Relaxed structures from a DFT study of S at the Σ5 (210)[001] symmetric tilt grain boundary in fcc Ag

They can include metastable forms and reference structures, such as a clean host or a free molecule. Learned potentials proposed many of the starting structures, and made any amorphous part.

A periodic cell (Ag107S), relaxed in r2SCAN:
108
Lattice="12.3151 0 0 0 12.3151 0 0 0 12.3151" pbc="T T T"
S 8.214 0.006 0.01
Ag 2.053 2.052 0.006
Ag 6.151 2.057 0.008
Ag 10.272 2.059 0.007
Ag 0.001 4.1 0.006
Ag 4.108 4.099 0.008
Ag 8.21 4.123 0.007
Ag 2.054 6.154 0.008
Ag 6.152 6.157 0.007
Ag 10.269 6.153 0.008
Ag 0 8.209 0.007
Ag 4.107 8.209 0.007
Ag 8.213 8.188 0.007
Ag 2.054 10.255 0.009
Ag 6.152 10.252 0.007
Ag 10.272 10.252 0.007
Ag 0.017 12.313 0.009
Ag 4.091 12.312 0.006
Ag 6.148 -0.001 2.071
Ag -0.001 2.046 2.059
Ag 4.109 2.047 2.06
Ag 8.209 2.06 2.072
Ag 2.055 4.101 2.061
Ag 6.159 4.101 2.059
Ag 10.264 4.098 2.059
Ag 0 6.153 2.06
Ag 4.107 6.154 2.062
Ag 8.211 6.155 2.067
Ag 2.053 8.208 2.062
Ag 6.163 8.211 2.059
Ag 10.262 8.21 2.06
Ag 4.11 10.262 2.06
Ag 8.212 10.252 2.068
Ag 12.314 10.262 2.06
Ag 2.054 12.313 2.066
Ag 10.272 12.314 2.069
Ag 8.21 -0.001 4.127
Ag 2.053 2.049 4.113
Ag 6.159 2.047 4.113
Ag 10.263 2.047 4.11
Ag 0.002 4.099 4.113
Ag 4.107 4.101 4.114
Ag 8.212 4.1 4.113
Ag 2.053 6.154 4.113
Ag 6.159 6.155 4.112
Ag 10.264 6.153 4.111
Ag 0 8.207 4.112
Ag 4.107 8.209 4.113
Ag 8.212 8.209 4.113
Ag 2.054 10.26 4.112
Ag 6.161 10.261 4.111
Ag 10.261 10.262 4.111
Ag 0.001 12.313 4.111
Ag 4.107 12.312 4.113
Ag 10.269 -0.001 6.163
Ag 0 2.048 6.165
Ag 4.107 2.048 6.166
Ag 8.211 2.051 6.166
Ag 2.054 4.101 6.165
Ag 6.157 4.101 6.167
Ag 10.264 4.102 6.165
Ag 0.002 6.152 6.165
Ag 4.106 6.156 6.166
Ag 8.212 6.154 6.164
Ag 2.053 8.208 6.164
Ag 6.157 8.208 6.165
Ag 10.265 8.206 6.163
Ag 0.002 10.261 6.164
Ag 4.107 10.26 6.165
Ag 8.21 10.257 6.164
Ag 2.054 12.313 6.166
Ag 6.153 12.31 6.166
Ag 2.054 2.049 8.218
Ag 6.161 2.047 8.219
Ag 10.262 2.047 8.22
Ag 0 4.1 8.217
Ag 4.107 4.102 8.218
Ag 8.21 4.099 8.219
Ag 2.054 6.155 8.217
Ag 6.159 6.156 8.219
Ag 10.263 6.155 8.217
Ag 0.002 8.207 8.216
Ag 4.106 8.21 8.217
Ag 8.211 8.21 8.217
Ag 2.054 10.261 8.218
Ag 6.16 10.261 8.22
Ag 10.264 10.261 8.217
Ag -0.001 12.312 8.217
Ag 4.107 12.311 8.218
Ag 8.213 12.31 8.201
Ag 4.11 2.047 10.27
Ag 12.313 2.046 10.269
Ag 8.21 2.056 10.26
Ag 2.053 4.101 10.268
Ag 6.161 4.1 10.27
Ag 10.259 4.1 10.27
Ag 0.001 6.155 10.268
Ag 4.106 6.156 10.268
Ag 8.211 6.155 10.263
Ag 2.053 8.208 10.269
Ag 6.16 8.212 10.271
Ag 10.263 8.209 10.269
Ag 8.212 10.25 10.258
Ag 4.109 10.263 10.271
Ag 12.313 10.263 10.27
Ag 2.052 12.312 10.265
Ag 6.149 12.31 10.259
Ag 10.273 12.31 10.258

A periodic cell (Ag108S), relaxed in r2SCAN:
109
Lattice="12.3151 0 0 0 12.3151 0 0 0 12.3151" pbc="T T T"
Ag 2.399 2.049 0
Ag 6.153 2.044 0.001
S 12.286 2.025 0.005
Ag 9.869 2.052 0
Ag 4.161 4.157 0
Ag 8.132 4.167 -0.001
Ag 12.314 4.452 0
Ag 2.107 6.212 0.001
Ag 6.147 6.183 0.001
Ag 10.197 6.212 0
Ag 4.13 8.198 0
Ag 8.172 8.199 -0.001
Ag 12.309 8.202 0
Ag 2.114 10.179 0.001
Ag 6.148 10.221 0.002
Ag 10.192 10.187 0
Ag 4.157 12.247 0.002
Ag 8.137 12.239 0
Ag 4.16 2.043 2.114
Ag 8.135 2.044 2.123
Ag 2.065 4.113 2.073
Ag 6.149 4.114 2.074
Ag 10.238 4.113 2.073
Ag 4.11 6.159 2.072
Ag 8.191 6.162 2.072
Ag 12.306 6.21 2.114
Ag 2.063 8.196 2.075
Ag 6.15 8.201 2.069
Ag 10.238 8.201 2.072
Ag 4.108 10.242 2.072
Ag 8.192 10.242 2.071
Ag 12.31 10.184 2.12
Ag 2.06 12.29 2.07
Ag 6.149 12.289 2.072
Ag 10.242 12.294 2.071
Ag 12.314 2.053 2.429
Ag 6.148 2.042 4.139
Ag 4.111 4.112 4.118
Ag 8.191 4.113 4.12
Ag 2.064 6.159 4.119
Ag 6.151 6.158 4.117
Ag 10.237 6.16 4.119
Ag 4.108 8.2 4.115
Ag 8.193 8.202 4.117
Ag 12.307 8.198 4.137
Ag 2.063 10.241 4.117
Ag 6.15 10.245 4.115
Ag 10.239 10.242 4.118
Ag 4.108 12.289 4.116
Ag 8.193 12.29 4.117
Ag 2.112 2.047 4.172
Ag 10.192 2.044 4.172
Ag 12.308 4.163 4.176
Ag 12.307 12.242 4.17
Ag 4.131 2.043 6.158
Ag 8.17 2.042 6.158
Ag 12.308 2.044 6.157
Ag 2.066 4.115 6.159
Ag 6.151 4.112 6.159
Ag 10.234 4.114 6.162
Ag 4.109 6.158 6.159
Ag 8.194 6.159 6.159
Ag 12.307 6.183 6.159
Ag 2.06 8.2 6.157
Ag 6.151 8.202 6.158
Ag 10.24 8.202 6.159
Ag 4.108 10.243 6.157
Ag 8.193 10.245 6.157
Ag 12.308 10.218 6.158
Ag 2.065 12.288 6.155
Ag 6.151 12.288 6.158
Ag 10.237 12.289 6.158
Ag 2.11 2.043 8.144
Ag 10.192 2.04 8.149
Ag 12.307 4.16 8.145
Ag 12.308 12.242 8.145
Ag 6.149 2.042 8.178
Ag 4.108 4.112 8.197
Ag 8.192 4.112 8.199
Ag 2.062 6.161 8.197
Ag 6.152 6.158 8.2
Ag 10.238 6.161 8.2
Ag 4.109 8.201 8.198
Ag 8.194 8.203 8.201
Ag 12.308 8.199 8.179
Ag 2.063 10.241 8.196
Ag 6.151 10.245 8.2
Ag 10.237 10.244 8.199
Ag 4.109 12.289 8.197
Ag 8.191 12.29 8.199
Ag 12.314 2.045 9.893
Ag 4.159 2.042 10.201
Ag 8.134 2.042 10.194
Ag 2.061 4.112 10.241
Ag 6.148 4.113 10.242
Ag 10.238 4.113 10.247
Ag 4.109 6.159 10.243
Ag 8.192 6.161 10.243
Ag 12.306 6.212 10.201
Ag 2.063 8.198 10.242
Ag 6.151 8.202 10.247
Ag 10.237 8.202 10.243
Ag 4.11 10.242 10.244
Ag 8.19 10.243 10.246
Ag 12.308 10.185 10.195
Ag 2.063 12.288 10.243
Ag 6.147 12.287 10.244
Ag 10.239 12.292 10.246
Ag 0.003 11.923 12.313

A periodic cell (Ag115S), relaxed in r2SCAN with the first 14 atoms held:
116
Lattice="8.2101 0 0 0 9.1792 0 0 0 27.2499" pbc="T T T"
Ag 0.471 8.306 0.432
Ag 5.667 8.309 0.444
Ag 3.072 3.769 0.56
Ag 7.18 5.92 0.774
Ag 1.117 1.717 1.297
Ag 5.042 1.726 1.302
Ag 3.082 6.402 1.29
Ag 5.042 6.316 25.948
Ag 3.082 1.812 25.96
Ag 1.117 6.306 25.952
Ag 7.18 1.331 26.476
Ag 3.072 8.359 26.69
Ag 0.471 3.717 26.818
Ag 5.667 3.719 26.806
Ag 0.988 4.593 2.233
Ag 5.138 4.598 2.226
Ag 3.061 9.095 2.203
Ag 7.167 0.145 2.441
Ag 7.163 2.83 3.068
Ag 0.948 7.341 3.074
Ag 5.157 7.347 3.084
Ag 3.051 2.745 3.174
Ag 3.046 5.539 4.033
Ag 7.152 5.554 3.996
Ag 1.034 0.936 4.1
Ag 5.053 0.937 4.098
Ag 0.975 3.704 4.975
Ag 5.096 3.709 4.963
Ag 3.034 8.269 4.976
Ag 7.139 8.271 5.032
Ag 3.021 1.877 5.923
Ag 7.13 1.869 5.868
Ag 0.976 6.462 5.868
Ag 5.077 6.463 5.877
Ag 0.966 0.027 6.841
Ag 5.069 0.033 6.839
Ag 3.016 4.639 6.795
Ag 7.119 4.636 6.784
Ag 0.935 2.799 7.741
Ag 5.063 2.807 7.715
Ag 3.006 7.389 7.745
Ag 7.109 7.377 7.763
Ag 2.99 0.972 8.645
Ag 7.12 0.973 8.642
Ag 0.929 5.569 8.612
Ag 5.047 5.573 8.641
Ag 2.975 3.716 9.541
Ag 7.068 3.748 9.568
Ag 0.91 8.3 9.618
Ag 5.06 8.31 9.595
Ag 5.078 1.93 10.451
Ag 2.914 6.511 10.494
Ag 0.889 1.888 10.572
Ag 7.084 6.505 10.591
Ag 2.962 0.083 11.312
Ag 0.918 4.617 11.263
Ag 7.121 0.059 11.405
Ag 4.964 4.716 11.354
Ag 3.047 2.83 12.309
Ag 6.963 3.019 12.437
Ag 4.902 7.425 12.351
Ag 0.998 7.704 12.633
Ag 5.064 0.885 13.053
Ag 2.771 5.445 13.148
S 8.196 5.255 13.58
Ag 2.447 0.723 13.946
Ag 7.709 0.864 14.032
Ag 5.38 5.367 14.081
Ag 1.189 3.089 14.688
Ag 7.249 7.394 14.842
Ag 3.296 7.441 14.925
Ag 5.272 2.763 14.959
Ag 5.294 0.038 15.784
Ag 3.256 4.618 15.842
Ag 7.289 4.57 15.972
Ag 1.077 9.028 16.053
Ag 3.116 1.803 16.608
Ag 7.348 1.824 16.732
Ag 1.164 6.356 16.743
Ag 5.254 6.434 16.766
Ag 1.174 3.631 17.641
Ag 5.218 3.631 17.68
Ag 7.228 8.22 17.708
Ag 3.213 8.251 17.696
Ag 5.201 0.91 18.567
Ag 3.173 5.49 18.595
Ag 7.28 5.482 18.633
Ag 1.118 0.908 18.657
Ag 3.166 2.718 19.491
Ag 7.267 2.722 19.491
Ag 1.096 7.331 19.511
Ag 5.206 7.32 19.545
Ag 1.111 4.557 20.417
Ag 5.19 4.56 20.421
Ag 7.236 9.17 20.447
Ag 3.153 9.166 20.46
Ag 3.127 6.417 21.328
Ag 1.089 1.825 21.386
Ag 5.189 1.818 21.366
Ag 7.243 6.409 21.383
Ag 7.233 3.64 22.213
Ag 3.133 3.631 22.277
Ag 1.059 8.257 22.275
Ag 5.189 8.254 22.287
Ag 5.119 5.501 23.149
Ag 3.118 0.916 23.221
Ag 7.217 0.93 23.238
Ag 1.109 5.49 23.156
Ag 3.1 7.315 24.075
Ag 0.997 2.733 24.177
Ag 5.215 2.722 24.172
Ag 7.21 7.394 24.179
Ag 7.196 4.713 24.8
Ag 3.102 4.494 25.045
Ag 1.011 9.176 25.017
Ag 5.173 9.165 25.024

A periodic cell (Ag115S), relaxed in r2SCAN with the first 14 atoms held:
116
Lattice="8.2101 0 0 0 9.1792 0 0 0 27.2499" pbc="T T T"
Ag 0.471 8.306 0.432
Ag 5.667 8.309 0.444
Ag 3.072 3.769 0.56
Ag 7.18 5.92 0.774
Ag 1.117 1.717 1.297
Ag 5.042 1.726 1.302
Ag 3.082 6.402 1.29
Ag 5.042 6.316 25.948
Ag 3.082 1.812 25.96
Ag 1.117 6.306 25.952
Ag 7.18 1.331 26.476
Ag 3.072 8.359 26.69
Ag 0.471 3.717 26.818
Ag 5.667 3.719 26.806
Ag 1.013 4.596 2.235
Ag 5.17 4.582 2.227
Ag 3.098 9.092 2.204
Ag 7.197 0.14 2.442
Ag 7.208 2.819 3.074
Ag 0.997 7.341 3.079
Ag 5.212 7.331 3.077
Ag 3.101 2.737 3.176
Ag 3.113 5.531 4.029
Ag 7.213 5.545 4.007
Ag 1.108 0.925 4.098
Ag 5.122 0.932 4.104
Ag 1.059 3.695 4.976
Ag 5.187 3.698 4.967
Ag 3.125 8.255 4.972
Ag 7.229 8.267 5.036
Ag 3.131 1.864 5.926
Ag 7.243 1.856 5.875
Ag 1.077 6.45 5.871
Ag 5.184 6.451 5.877
Ag 1.097 0.012 6.842
Ag 5.181 0.02 6.845
Ag 3.144 4.62 6.785
Ag 7.245 4.625 6.8
Ag 1.102 2.783 7.746
Ag 5.213 2.793 7.716
Ag 3.152 7.367 7.747
Ag 7.255 7.374 7.761
Ag 7.268 0.958 8.632
Ag 1.129 5.554 8.614
Ag 5.207 5.56 8.641
Ag 3.138 0.958 8.663
Ag 3.195 3.728 9.563
Ag 7.285 3.702 9.551
Ag 1.143 8.283 9.622
Ag 5.196 8.293 9.597
Ag 5.186 1.914 10.454
Ag 7.344 6.494 10.496
Ag 1.158 1.871 10.583
Ag 3.178 6.488 10.592
Ag 7.296 0.069 11.307
Ag 1.135 4.599 11.261
Ag 3.141 0.037 11.416
Ag 5.294 4.703 11.355
Ag 7.205 2.818 12.318
Ag 3.299 3.007 12.434
Ag 5.35 7.409 12.354
Ag 1.057 7.699 12.648
Ag 5.202 0.867 13.056
Ag 7.498 5.433 13.154
S 2.061 5.241 13.577
Ag 7.824 0.71 13.944
Ag 2.561 0.855 14.038
Ag 4.889 5.352 14.081
Ag 0.865 3.075 14.694
Ag 3.024 7.383 14.844
Ag 6.974 7.43 14.925
Ag 4.997 2.748 14.961
Ag 4.975 0.026 15.788
Ag 7.018 4.611 15.849
Ag 2.974 4.556 15.965
Ag 0.984 9.021 16.057
Ag 7.155 1.795 16.61
Ag 2.92 1.815 16.736
Ag 0.89 6.347 16.739
Ag 5.018 6.423 16.768
Ag 0.886 3.623 17.645
Ag 5.051 3.623 17.679
Ag 3.04 8.208 17.716
Ag 7.054 8.247 17.691
Ag 5.061 0.901 18.569
Ag 2.985 5.474 18.616
Ag 7.094 5.48 18.613
Ag 0.946 0.901 18.661
Ag 3.002 2.719 19.506
Ag 7.1 2.706 19.48
Ag 0.945 7.322 19.511
Ag 5.076 7.314 19.546
Ag 0.961 4.55 20.418
Ag 5.062 4.554 20.422
Ag 3.032 9.163 20.452
Ag 7.116 9.159 20.457
Ag 3.02 6.412 21.327
Ag 0.97 1.819 21.389
Ag 5.075 1.814 21.366
Ag 7.138 6.403 21.384
Ag 7.135 3.634 22.217
Ag 3.033 3.63 22.278
Ag 0.974 8.251 22.275
Ag 5.099 8.252 22.29
Ag 3.042 0.913 23.218
Ag 7.149 0.925 23.243
Ag 1.037 5.491 23.153
Ag 5.051 5.492 23.152
Ag 3.051 7.31 24.075
Ag 0.942 2.723 24.183
Ag 5.159 2.727 24.167
Ag 7.162 7.391 24.176
Ag 7.165 4.714 24.804
Ag 3.066 4.493 25.044
Ag 0.982 9.165 25.018
Ag 5.143 9.169 25.023

A periodic cell (Ag115S), relaxed in r2SCAN with the first 14 atoms held:
116
Lattice="8.2101 0 0 0 9.1792 0 0 0 27.2499" pbc="T T T"
Ag 0.471 8.306 0.432
Ag 5.667 8.309 0.444
Ag 3.072 3.769 0.56
Ag 7.18 5.92 0.774
Ag 1.117 1.717 1.297
Ag 5.042 1.726 1.302
Ag 3.082 6.402 1.29
Ag 5.042 6.316 25.948
Ag 3.082 1.812 25.96
Ag 1.117 6.306 25.952
Ag 7.18 1.331 26.476
Ag 3.072 8.359 26.69
Ag 0.471 3.717 26.818
Ag 5.667 3.719 26.806
Ag 0.998 4.593 2.236
Ag 5.156 4.586 2.234
Ag 3.079 9.092 2.206
Ag 7.183 0.139 2.445
Ag 7.187 2.821 3.081
Ag 0.974 7.335 3.08
Ag 5.185 7.333 3.086
Ag 3.079 2.744 3.178
Ag 3.081 5.531 4.04
Ag 7.183 5.541 4.013
Ag 1.075 0.929 4.097
Ag 5.085 0.93 4.098
Ag 1.023 3.697 4.985
Ag 5.137 3.696 4.982
Ag 3.079 8.255 4.979
Ag 7.186 8.258 5.037
Ag 3.079 1.865 5.931
Ag 7.188 1.856 5.873
Ag 1.033 6.444 5.89
Ag 5.128 6.441 5.889
Ag 1.031 0.022 6.839
Ag 5.13 0.019 6.841
Ag 3.079 4.619 6.826
Ag 7.185 4.616 6.803
Ag 3.079 7.375 7.741
Ag 1.017 2.795 7.751
Ag 5.143 2.794 7.75
Ag 7.189 7.349 7.77
Ag 7.185 0.984 8.609
Ag 3.079 0.969 8.663
Ag 1.011 5.546 8.661
Ag 5.148 5.549 8.664
Ag 3.08 3.694 9.584
Ag 7.184 3.762 9.606
Ag 1.059 8.281 9.583
Ag 5.099 8.276 9.583
Ag 0.971 1.926 10.522
Ag 5.188 1.928 10.535
Ag 3.077 6.455 10.471
Ag 7.183 6.478 10.701
S 7.17 9.105 11.133
Ag 3.078 0.124 11.36
Ag 0.991 4.634 11.392
Ag 5.166 4.635 11.397
Ag 3.071 2.748 12.308
Ag 1.289 7.451 12.469
Ag 4.869 7.453 12.472
Ag 7.184 3.277 12.867
Ag 0.432 0.818 13.122
Ag 5.742 0.812 13.137
Ag 3.077 5.314 13.102
Ag 3.088 0.721 14.094
Ag 0.472 5.422 14.071
Ag 5.676 5.422 14.078
Ag 7.184 7.758 14.547
Ag 1.141 2.806 14.851
Ag 5.027 2.802 14.858
Ag 3.089 7.301 14.947
Ag 3.086 4.609 15.838
Ag 1.029 9.157 15.816
Ag 5.138 9.158 15.826
Ag 7.188 4.394 16.061
Ag 7.189 1.72 16.652
Ag 0.971 6.403 16.702
Ag 5.197 6.404 16.712
Ag 3.082 1.802 16.758
Ag 7.19 8.215 17.62
Ag 1.08 3.619 17.688
Ag 5.085 3.619 17.691
Ag 3.082 8.217 17.662
Ag 1.022 0.872 18.584
Ag 5.142 0.874 18.586
Ag 3.082 5.496 18.577
Ag 7.188 5.488 18.649
Ag 3.082 2.707 19.529
Ag 7.187 2.711 19.458
Ag 1.021 7.315 19.497
Ag 5.143 7.316 19.5
Ag 1.043 4.556 20.421
Ag 5.12 4.556 20.425
Ag 3.082 9.152 20.43
Ag 7.185 9.153 20.43
Ag 3.081 6.411 21.317
Ag 1.024 1.808 21.357
Ag 5.136 1.807 21.36
Ag 7.185 6.404 21.388
Ag 7.187 3.63 22.205
Ag 3.078 3.622 22.285
Ag 1.02 8.246 22.265
Ag 5.14 8.247 22.267
Ag 3.077 0.911 23.208
Ag 7.185 0.92 23.229
Ag 1.076 5.488 23.151
Ag 5.081 5.49 23.154
Ag 3.077 7.309 24.072
Ag 0.97 2.723 24.172
Ag 5.188 2.72 24.167
Ag 7.186 7.388 24.18
Ag 7.182 4.707 24.797
Ag 3.08 4.491 25.047
Ag 0.997 9.168 25.013
Ag 5.157 9.164 25.012

A periodic cell (Ag115S), relaxed in r2SCAN with the first 14 atoms held:
116
Lattice="8.2101 0 0 0 9.1792 0 0 0 27.2499" pbc="T T T"
Ag 0.471 8.306 0.432
Ag 5.667 8.309 0.444
Ag 3.072 3.769 0.56
Ag 7.18 5.92 0.774
Ag 1.117 1.717 1.297
Ag 5.042 1.726 1.302
Ag 3.082 6.402 1.29
Ag 5.042 6.316 25.948
Ag 3.082 1.812 25.96
Ag 1.117 6.306 25.952
Ag 7.18 1.331 26.476
Ag 3.072 8.359 26.69
Ag 0.471 3.717 26.818
Ag 5.667 3.719 26.806
Ag 1 4.596 2.236
Ag 5.153 4.591 2.233
Ag 3.08 9.094 2.207
Ag 7.182 0.145 2.44
Ag 7.187 2.828 3.075
Ag 0.974 7.341 3.082
Ag 5.186 7.338 3.085
Ag 3.078 2.746 3.18
Ag 3.078 5.539 4.039
Ag 7.184 5.548 4.014
Ag 1.068 0.937 4.098
Ag 5.09 0.937 4.098
Ag 1.011 3.703 4.983
Ag 5.147 3.706 4.983
Ag 3.079 8.262 4.976
Ag 7.185 8.271 5.035
Ag 3.081 1.873 5.925
Ag 7.183 1.868 5.878
Ag 1.024 6.452 5.89
Ag 5.135 6.454 5.889
Ag 1.037 0.031 6.84
Ag 5.122 0.032 6.838
Ag 3.079 4.626 6.8
Ag 7.183 4.632 6.828
Ag 1.024 2.807 7.75
Ag 5.134 2.806 7.75
Ag 3.081 7.366 7.752
Ag 7.184 7.385 7.756
Ag 3.079 0.999 8.626
Ag 7.183 0.983 8.643
Ag 1.047 5.563 8.664
Ag 5.109 5.561 8.661
Ag 7.183 3.711 9.587
Ag 3.078 3.775 9.605
Ag 0.996 8.289 9.582
Ag 5.163 8.294 9.582
Ag 1.076 1.948 10.531
Ag 5.081 1.944 10.524
Ag 7.18 6.469 10.475
Ag 3.078 6.497 10.702
S 3.068 9.129 11.127
Ag 7.184 0.145 11.347
Ag 1.062 4.655 11.397
Ag 5.093 4.653 11.393
Ag 7.179 2.764 12.311
Ag 0.754 7.473 12.474
Ag 5.4 7.474 12.472
Ag 3.078 3.299 12.869
Ag 1.633 0.831 13.131
Ag 4.529 0.837 13.125
Ag 7.179 5.327 13.108
Ag 7.19 0.73 14.085
Ag 1.567 5.444 14.08
Ag 4.575 5.446 14.069
Ag 3.076 7.778 14.546
Ag 5.253 2.826 14.844
Ag 0.916 2.82 14.852
Ag 7.197 7.315 14.947
Ag 7.191 4.626 15.848
Ag 1.033 9.175 15.823
Ag 5.132 9.171 15.813
Ag 3.083 4.398 16.047
Ag 3.084 1.732 16.651
Ag 1.089 6.417 16.713
Ag 5.078 6.417 16.701
Ag 7.186 1.813 16.752
Ag 3.085 8.226 17.625
Ag 0.985 3.629 17.688
Ag 5.181 3.631 17.684
Ag 7.186 8.231 17.656
Ag 1.042 0.884 18.586
Ag 5.121 0.883 18.582
Ag 3.083 5.497 18.625
Ag 7.187 5.504 18.595
Ag 3.081 2.724 19.472
Ag 7.188 2.713 19.512
Ag 1.025 7.325 19.498
Ag 5.14 7.324 19.497
Ag 1.031 4.564 20.423
Ag 5.132 4.563 20.419
Ag 3.081 9.161 20.435
Ag 7.187 9.161 20.423
Ag 3.081 6.419 21.33
Ag 1.034 1.816 21.358
Ag 5.126 1.817 21.356
Ag 7.186 6.41 21.369
Ag 7.186 3.637 22.223
Ag 3.079 3.631 22.268
Ag 1.016 8.252 22.263
Ag 5.145 8.253 22.265
Ag 3.08 0.915 23.212
Ag 7.184 0.925 23.222
Ag 1.072 5.494 23.153
Ag 5.086 5.493 23.151
Ag 3.078 7.311 24.075
Ag 0.97 2.725 24.172
Ag 5.188 2.723 24.168
Ag 7.186 7.391 24.169
Ag 7.182 4.715 24.806
Ag 3.081 4.491 25.04
Ag 0.995 9.168 25.009
Ag 5.161 9.165 25.014

A periodic cell (Ag116), relaxed in r2SCAN with the first 14 atoms held:
116
Lattice="8.2101 0 0 0 9.1792 0 0 0 27.2499" pbc="T T T"
Ag 0.471 8.306 0.432
Ag 5.667 8.309 0.444
Ag 3.072 3.769 0.56
Ag 7.18 5.92 0.774
Ag 1.117 1.717 1.297
Ag 5.042 1.726 1.302
Ag 3.082 6.402 1.29
Ag 5.042 6.316 25.948
Ag 3.082 1.812 25.96
Ag 1.117 6.306 25.952
Ag 7.18 1.331 26.476
Ag 3.072 8.359 26.69
Ag 0.471 3.717 26.818
Ag 5.667 3.719 26.806
Ag 0.998 4.591 2.235
Ag 5.155 4.584 2.232
Ag 3.08 9.09 2.205
Ag 7.183 0.142 2.435
Ag 7.185 2.821 3.074
Ag 0.973 7.332 3.075
Ag 5.185 7.329 3.078
Ag 3.077 2.742 3.173
Ag 3.079 5.524 4.035
Ag 7.183 5.536 4.013
Ag 1.072 0.929 4.088
Ag 5.087 0.929 4.089
Ag 1.014 3.69 4.982
Ag 5.145 3.691 4.981
Ag 3.079 8.25 4.972
Ag 7.185 8.257 5.016
Ag 3.079 1.864 5.91
Ag 7.185 1.853 5.874
Ag 1.034 6.438 5.877
Ag 5.124 6.438 5.876
Ag 1.027 0.017 6.814
Ag 5.131 0.017 6.814
Ag 3.079 4.606 6.809
Ag 7.185 4.608 6.816
Ag 1.02 2.775 7.748
Ag 5.138 2.775 7.75
Ag 7.185 7.349 7.717
Ag 3.078 7.36 7.754
Ag 3.079 0.955 8.611
Ag 1.039 5.523 8.644
Ag 5.118 5.522 8.643
Ag 7.184 0.963 8.653
Ag 0.982 8.281 9.54
Ag 5.177 8.281 9.539
Ag 3.08 3.676 9.611
Ag 7.184 3.687 9.588
Ag 1.082 1.879 10.549
Ag 5.075 1.88 10.55
Ag 7.185 6.468 10.454
Ag 3.078 6.388 10.556
Ag 3.081 9.064 11.192
Ag 7.185 0.119 11.415
Ag 1.052 4.619 11.389
Ag 5.11 4.626 11.388
Ag 7.178 2.804 12.331
Ag 0.93 7.488 12.336
Ag 5.228 7.485 12.334
Ag 3.084 3.284 12.84
Ag 7.187 5.433 13.069
Ag 1.579 0.9 13.189
Ag 4.588 0.899 13.188
Ag 1.581 5.487 14.055
Ag 4.586 5.489 14.058
Ag 7.189 0.841 14.177
Ag 3.082 7.876 14.4
Ag 0.933 2.897 14.913
Ag 5.232 2.896 14.91
Ag 7.19 7.393 14.918
Ag 7.188 4.707 15.831
Ag 1.057 0.03 15.859
Ag 5.111 0.029 15.856
Ag 3.084 4.471 16.055
Ag 3.083 1.795 16.688
Ag 1.088 6.466 16.698
Ag 5.079 6.466 16.696
Ag 7.188 1.875 16.791
Ag 3.083 8.264 17.639
Ag 0.986 3.687 17.709
Ag 5.181 3.688 17.708
Ag 7.188 8.274 17.658
Ag 1.043 0.931 18.605
Ag 5.121 0.929 18.602
Ag 3.081 5.542 18.635
Ag 7.188 5.548 18.596
Ag 3.082 2.766 19.492
Ag 7.186 2.754 19.532
Ag 1.022 7.36 19.5
Ag 5.141 7.361 19.499
Ag 3.081 0.014 20.441
Ag 7.186 0.014 20.431
Ag 1.029 4.603 20.434
Ag 5.133 4.603 20.434
Ag 3.08 6.451 21.337
Ag 1.035 1.846 21.371
Ag 5.125 1.846 21.371
Ag 7.186 6.44 21.377
Ag 7.187 3.663 22.234
Ag 3.079 3.657 22.275
Ag 1.014 8.276 22.266
Ag 5.146 8.277 22.269
Ag 3.079 0.932 23.216
Ag 7.184 0.943 23.233
Ag 1.072 5.516 23.159
Ag 5.086 5.516 23.16
Ag 3.077 7.33 24.076
Ag 0.972 2.74 24.175
Ag 5.186 2.738 24.171
Ag 7.185 7.409 24.177
Ag 7.182 4.731 24.813
Ag 0.997 0 25.014
Ag 3.081 4.499 25.044
Ag 5.157 9.175 25.017
